Relaxed crystal structures

BaSi(BO3)2 (R-3), relaxed in r2SCAN:
{"group": "R-3", "cell": {"a": 4.761, "c": 16.844}, "sites": [["Ba", "3a", 0, 0, 0], ["Si", "3b", 0, 0, 0.5], ["B", "6c", 0, 0, 0.2233], ["O", "18f", 0.2272, -0.0965, 0.2287]]}

BaBeSiO4 (P31c), relaxed in r2SCAN:
{"group": "P31c", "cell": {"a": 4.968, "c": 8.5}, "sites": [["Ba", "2a", 0, 0, 0.25], ["Si", "2b", "1/3", "2/3", 0.0449], ["Be", "2b", "1/3", "2/3", 0.4323], ["O", "2b", "1/3", "2/3", 0.2369], ["O", "6c", 0.3777, -0.0014, 0.9873]]}
